Relaxed structures from a DFT study of gaseous GeCl3(NHtBu); name: (tert-butylamino)trichlorogermane

They can include metastable forms and fragments. An ion may have rearranged or come apart. Learned potentials proposed many of the starting structures.

The neutral form of GeCl3(NHtBu) (4 C, 3 Cl, 1 Ge, 10 H and 1 N atoms, singlet), relaxed in ωB97X-D3(BJ):
19
pbc="F F F"
Ge -2.16 0.621 -0.802
Cl -3.144 0.515 1.091
Cl -2.825 2.384 -1.783
Cl -2.864 -1.057 -1.895
C 1.903 -0.084 -0.595
C 0.531 -0.075 0.091
C -0.012 -1.502 0.185
C 0.646 0.544 1.491
N -0.373 0.725 -0.76
H 1.829 -0.533 -1.597
H 2.291 0.942 -0.704
H 2.631 -0.659 -0.002
H 0.674 -2.127 0.777
H -0.993 -1.531 0.686
H -0.117 -1.949 -0.814
H -0.333 0.562 1.993
H 1.018 1.58 1.427
H 1.347 -0.029 2.118
H -0.049 1.673 -0.907

The cation of GeCl3(NHtBu) (4 C, 3 Cl, 1 Ge, 10 H and 1 N atoms, charge +1, doublet), relaxed in ωB97X-D3(BJ):
19
pbc="F F F"
Ge -2.384 0.529 0.741
Cl -1.957 2.565 0.89
Cl -2.376 -0.489 2.557
Cl -4.048 0.115 -0.445
C 1.065 -1.529 -0.626
C 0.466 -0.187 -0.165
C 0.888 0.945 -1.172
C 0.874 0.177 1.26
N -0.963 -0.25 -0.313
H 0.752 -2.344 0.044
H 2.161 -1.455 -0.594
H 0.77 -1.773 -1.658
H 0.579 0.709 -2.2
H 0.472 1.915 -0.87
H 1.987 0.991 -1.134
H 0.441 1.135 1.583
H 0.579 -0.611 1.968
H 1.967 0.28 1.302
H -1.274 -0.723 -1.166

The anion of GeCl3(NHtBu) (4 C, 3 Cl, 1 Ge, 10 H and 1 N atoms, charge -1, doublet), relaxed in ωB97X-D3(BJ):
19
pbc="F F F"
Ge -2.516 0.245 -0.437
Cl -2.718 -0.537 1.799
Cl -3.013 1.871 -2.12
Cl -2.819 -1.704 -1.517
C 1.674 0.393 -0.82
C 0.473 0.056 0.08
C 0.362 -1.469 0.209
C 0.689 0.688 1.468
N -0.72 0.594 -0.568
H 1.544 -0.06 -1.816
H 1.771 1.485 -0.946
H 2.613 0.018 -0.38
H 1.279 -1.881 0.665
H -0.493 -1.748 0.84
H 0.216 -1.926 -0.781
H -0.172 0.473 2.117
H 0.786 1.782 1.375
H 1.604 0.297 1.95
H -0.56 1.423 -1.12

The neutral form of GeCl2(NHtBu) (4 C, 2 Cl, 1 Ge, 10 H and 1 N atoms, doublet), relaxed in ωB97X-D3(BJ):
18
pbc="F F F"
Ge -1.217 0.999 2
Cl -0.495 -0.181 3.668
Cl -3.36 1.175 2.244
C 0.4 1.142 -1.209
C 0.164 -0.1 -0.338
C 1.339 -0.304 0.62
C -0.009 -1.341 -1.226
N -1.075 0.044 0.448
H -0.454 1.314 -1.885
H 1.305 1.027 -1.827
H 0.522 2.038 -0.579
H 2.267 -0.466 0.051
H 1.168 -1.171 1.274
H 1.495 0.582 1.258
H -0.177 -2.235 -0.608
H 0.886 -1.501 -1.846
H -0.872 -1.221 -1.901
H -1.886 0.199 -0.143

The cation of GeCl2(NHtBu) (4 C, 2 Cl, 1 Ge, 10 H and 1 N atoms, charge +1, singlet), relaxed in ωB97X-D3(BJ):
18
pbc="F F F"
Ge -1.365 2.069 -0.407
Cl -3.16 1.201 -0.893
Cl -1.304 4.125 -0.422
C -0.665 -0.863 1.137
C 0.283 -0.288 0.083
C 1.743 -0.477 0.499
C 0.024 -0.894 -1.298
N 0.07 1.203 0.003
H -0.489 -0.399 2.119
H -1.721 -0.719 0.857
H -0.502 -1.947 1.236
H 1.939 -0.022 1.482
H 2.429 -0.044 -0.246
H 1.966 -1.551 0.575
H 0.692 -0.453 -2.053
H -1.021 -0.748 -1.616
H 0.205 -1.979 -1.271
H 0.875 1.784 0.213

The anion of GeCl2(NHtBu) (4 C, 2 Cl, 1 Ge, 10 H and 1 N atoms, charge -1, singlet), relaxed in ωB97X-D3(BJ):
18
pbc="F F F"
Ge -2.271 1.311 0.452
Cl -0.964 2.707 1.887
Cl -3.545 0.32 2.108
C 0.297 0.856 -1.294
C 0.187 -0.237 -0.223
C 1.27 -0.007 0.848
C 0.412 -1.611 -0.883
N -1.15 -0.206 0.362
H -0.499 0.741 -2.047
H 1.273 0.8 -1.806
H 0.205 1.857 -0.843
H 2.285 -0.028 0.41
H 1.217 -0.797 1.618
H 1.107 0.96 1.345
H 0.3 -2.415 -0.135
H 1.421 -1.692 -1.326
H -0.339 -1.778 -1.671
H -1.207 -0.778 1.196
